Relaxed crystal structures

FeCrO2(OH)2 (P21), relaxed in r2SCAN+U:
{"group": "P2_1", "cell": {"a": 5.332, "b": 4.921, "c": 5.314, "beta": 111.59}, "sites": [["Fe", "2a", 0.9762, 0, 0.7636], ["Cr", "2a", 0.4934, -0.0042, 0.2582], ["O", "2a", 0.8742, 0.3484, 0.8698], ["O", "2a", 0.1241, 0.6421, 0.6285], ["O", "2a", 0.3855, 0.3395, 0.3752], ["O", "2a", 0.6192, 0.6464, 0.1272], ["H", "2a", 0.029, 0.519, 0.7153], ["H", "2a", 0.5357, 0.519, 0.2227]]}

Bi2FeAlO6 (P21/c), relaxed in r2SCAN+U:
{"group": "P2_1/n", "cell": {"a": 5.394, "b": 5.523, "c": 7.698, "beta": 90.1}, "sites": [["Bi", "4e", 0.9931, 0.045, 0.2493], ["Fe", "2b", 0.5, 0, 0], ["Al", "2c", 0, 0.5, 0], ["O", "4e", 0.0817, 0.4787, 0.2426], ["O", "4e", 0.7129, 0.2997, 0.0406], ["O", "4e", 0.1966, 0.2135, 0.9592]]}

FeRhO3 (R3c), relaxed in PBE+U:
{"group": "R3c", "cell": {"a": 5.141, "c": 13.982}, "sites": [["Fe", "6a", 0, 0, 0.355], ["Rh", "6a", 0, 0, 0.1545], ["O", "18b", 0.3073, 0.0041, 0.25]]}

FeCr(BO3)2 (P21/c), relaxed in r2SCAN+U:
{"group": "P2_1/c", "cell": {"a": 7.17, "b": 4.608, "c": 5.491, "beta": 103.1}, "sites": [["Fe", "2a", 0, 0, 0], ["Cr", "2b", 0.5, 0, 0], ["B", "4e", 0.7469, -0.0003, 0.4993], ["O", "4e", 0.7464, 0.2982, 0.5019], ["O", "4e", 0.5989, 0.8488, 0.3487], ["O", "4e", 0.8976, 0.8519, 0.6475]]}

FeGa2CrO6 (Pc), relaxed in r2SCAN+U:
{"group": "Pc", "cell": {"a": 7.337, "b": 5.008, "c": 5.359, "beta": 95.22}, "sites": [["Fe", "2a", 0.145, 0.2501, 0.21], ["Cr", "2a", 0.8501, 0.7504, 0.3005], ["Ga", "2a", 0.6451, 0.7499, 0.711], ["Ga", "2a", 0.3567, 0.2487, 0.7891], ["O", "2a", 0.754, 0.0544, 0.4938], ["O", "2a", 0.5994, 0.5983, 0.3442], ["O", "2a", 0.8996, 0.5955, 0.6456], ["O", "2a", 0.2564, 0.554, 1.0005], ["O", "2a", 0.1006, 0.103, 0.8423], ["O", "2a", 0.4081, 0.0937, 0.1448]]}

Fe2GaCrO6 (Pc), relaxed in r2SCAN+U:
{"group": "Pc", "cell": {"a": 7.375, "b": 5.021, "c": 5.393, "beta": 95.39}, "sites": [["Fe", "2a", 0.145, 0.249, 0.21], ["Cr", "2a", 0.8508, 0.7495, 0.3031], ["Ga", "2a", 0.648, 0.7512, 0.7125], ["Fe", "2a", 0.3569, 0.25, 0.788], ["O", "2a", 0.7538, 0.0528, 0.4973], ["O", "2a", 0.6043, 0.5954, 0.3452], ["O", "2a", 0.9013, 0.5953, 0.6476], ["O", "2a", 0.2534, 0.5562, -0.002], ["O", "2a", 0.0975, 0.0996, 0.8478], ["O", "2a", 0.4092, 0.099, 0.1494]]}

FePtO3(OH) (P21), relaxed in r2SCAN+U:
{"group": "P2_1", "cell": {"a": 5.388, "b": 4.85, "c": 5.359, "beta": 110.25}, "sites": [["Fe", "2a", 0.9929, 0, 0.7672], ["Pt", "2a", 0.5001, -0.0099, 0.2496], ["O", "2a", 0.8701, 0.348, 0.8689], ["O", "2a", 0.1225, 0.638, 0.628], ["O", "2a", 0.358, 0.3239, 0.382], ["O", "2a", 0.6445, 0.6586, 0.118], ["H", "2a", 0.0251, 0.5157, 0.7162]]}
